Relaxed structures: Fm-3m Pt(100) on I41/a SrMoO4(001)

4 cells of Pt(100) on 1 of SrMoO4(001), with [01-1] along [100]; the film is strained by −3.1% and −3.1% in the plane and +4.5% along its normal. The learned potential PET-MAD placed the film on the substrate, for up to three pairs of terminations. DFT then relaxed up to 6 Å on each side of the interface, with the rest of the substrate held and the rest of the film rigid, and the same atoms of each slab alone.

The slab of I41/a SrMoO4(001) alone (7 Mo, 28 O and 7 Sr atoms), relaxed in r2SCAN+rVV10:
42
Lattice="5.3917 0 0 0 5.3917 0 0 0 33.6" pbc="T T F"
O 0.833 4.214 6.95
O 4.553 1.185 6.952
Mo 5.388 0.002 7.939
Sr 2.691 2.696 7.92
O 1.288 0.849 8.86
O 4.1 4.542 8.859
O 4.12 1.903 9.878
O 1.27 3.488 9.879
Sr 2.694 0 10.845
Mo 5.391 2.695 10.837
O 0.76 1.437 11.825
O 4.63 3.954 11.825
O 3.457 1.424 12.846
O 1.934 3.968 12.846
Sr 0 0 13.826
Mo 2.696 2.696 13.826
O 1.424 1.934 14.806
O 3.968 3.457 14.806
O 3.968 0.761 15.82
O 1.424 4.63 15.82
Mo 2.696 0 16.8
Sr 0 2.696 16.8
O 1.934 1.272 17.78
O 3.457 4.12 17.78
O 4.63 1.272 18.793
O 0.761 4.12 18.793
Mo 0 0 19.773
Sr 2.696 2.696 19.773
O 1.272 0.761 20.753
O 4.12 4.63 20.753
O 4.138 1.935 21.776
O 1.255 3.457 21.775
Sr 2.697 0 22.748
Mo 0.001 2.696 22.767
O 0.798 1.429 23.728
O 4.596 3.964 23.728
O 3.552 1.405 24.718
O 1.845 3.989 24.72
Mo 2.698 2.696 25.637
Sr 0.002 0 25.677
O 1.523 1.868 26.636
O 3.874 3.523 26.636

The strained slab of Fm-3m Pt(100) alone (24 Pt atoms), relaxed in r2SCAN+rVV10:
24
Lattice="5.3917 0 0 0 5.3917 0 0 0 24" pbc="T T F"
Pt 1.391 1.323 6.913
Pt 4.087 1.323 6.913
Pt 1.391 4.018 6.913
Pt 4.087 4.018 6.913
Pt 0.043 2.67 8.919
Pt 2.739 2.67 8.919
Pt 0.043 5.366 8.919
Pt 2.739 5.366 8.919
Pt 1.391 1.321 10.958
Pt 4.087 1.321 10.958
Pt 1.391 4.017 10.958
Pt 4.087 4.017 10.958
Pt 0.043 2.668 13.02
Pt 2.739 2.668 13.02
Pt 0.043 5.364 13.02
Pt 2.739 5.364 13.02
Pt 1.39 1.319 15.07
Pt 4.086 1.319 15.07
Pt 1.39 4.015 15.07
Pt 4.086 4.015 15.07
Pt 0.042 2.67 17.073
Pt 2.737 2.67 17.073
Pt 0.042 5.365 17.073
Pt 2.737 5.365 17.073
